Relaxed surfaces of BiScTe3 (R3m)

Miller indices refer to the conventional cell with roughly a = 4.3 Å, c = 31.6 Å. A slab's termination, or an adsorbate's site, needn't be the most stable one. Unless it was free, the lattice is the bulk crystal's, which may come from another functional.

A (11-20) slab (4 Bi, 4 Sc and 12 Te atoms), relaxed in r2SCAN+rVV10 with the first 10 atoms held:
20
Lattice="7.3584 0 0 2.4528 10.3216 0 0 0 21.2726" pbc="T T F"
Bi 3.679 0.045 9.574
Te 1.226 1.784 9.574
Te 6.132 4.858 9.574
Sc 3.679 6.356 9.574
Te 8.585 8.135 9.574
Bi 7.358 0.045 11.698
Te 4.906 1.784 11.698
Te 2.453 4.858 11.698
Sc 7.358 6.356 11.698
Te 4.906 8.135 11.698
Te 4.841 1.626 7.423
Te 2.343 5.134 7.384
Te 5.012 8.151 7.586
Bi 7.218 0.048 7.668
Sc 7.305 6.446 7.738
Sc 3.626 6.446 13.535
Bi 3.539 0.048 13.605
Te 8.691 8.151 13.686
Te 1.161 1.626 13.849
Te 6.022 5.134 13.889

A (11-20) slab (4 Bi, 4 Sc and 12 Te atoms), relaxed in r2SCAN+rVV10 with the first 10 atoms held:
20
Lattice="7.3584 0 0 2.4528 10.3216 0 0 0 21.2726" pbc="T T F"
Te 2.343 5.134 6.134
Te 4.841 1.626 6.173
Te 5.012 8.151 6.336
Bi 7.218 0.048 6.418
Sc 7.305 6.446 6.488
Bi 3.679 0.045 8.324
Te 1.226 1.784 8.324
Te 6.132 4.858 8.324
Sc 3.679 6.356 8.324
Te 8.585 8.135 8.324
Te 2.39 4.681 10.323
Te 5.065 8.159 10.52
Sc 7.316 6.204 10.723
Te 4.852 1.658 10.849
Bi 9.744 10.289 10.783
Sc 3.651 6.287 12.135
Te 8.76 7.985 12.606
Bi 5.945 10.194 12.644
Te 5.967 4.99 12.833
Te 1.164 1.523 12.888

A (11-20) slab with CO added as an adsorbate (4 Bi, 1 C, 1 O, 4 Sc and 12 Te atoms), relaxed in r2SCAN+rVV10 with the first 10 atoms held:
22
Lattice="7.3584 0 0 2.4528 10.3216 0 0 0 21.2726" pbc="T T F"
Te 2.343 5.134 6.134
Te 4.841 1.626 6.173
Te 5.012 8.151 6.336
Bi 7.218 0.048 6.418
Sc 7.305 6.446 6.488
Bi 3.679 0.045 8.324
Te 1.226 1.784 8.324
Te 6.132 4.858 8.324
Sc 3.679 6.356 8.324
Te 8.585 8.135 8.324
Te 2.38 4.668 10.325
Te 5.086 8.181 10.519
Sc 7.318 6.215 10.713
Te 4.858 1.67 10.829
Bi 9.74 10.284 10.771
Sc 3.656 6.271 12.135
Te 8.759 7.991 12.585
Bi 5.955 10.205 12.633
Te 6.009 4.976 12.841
Te 1.148 1.501 12.887
C 2.881 5.026 13.956
O 2.538 4.381 14.816
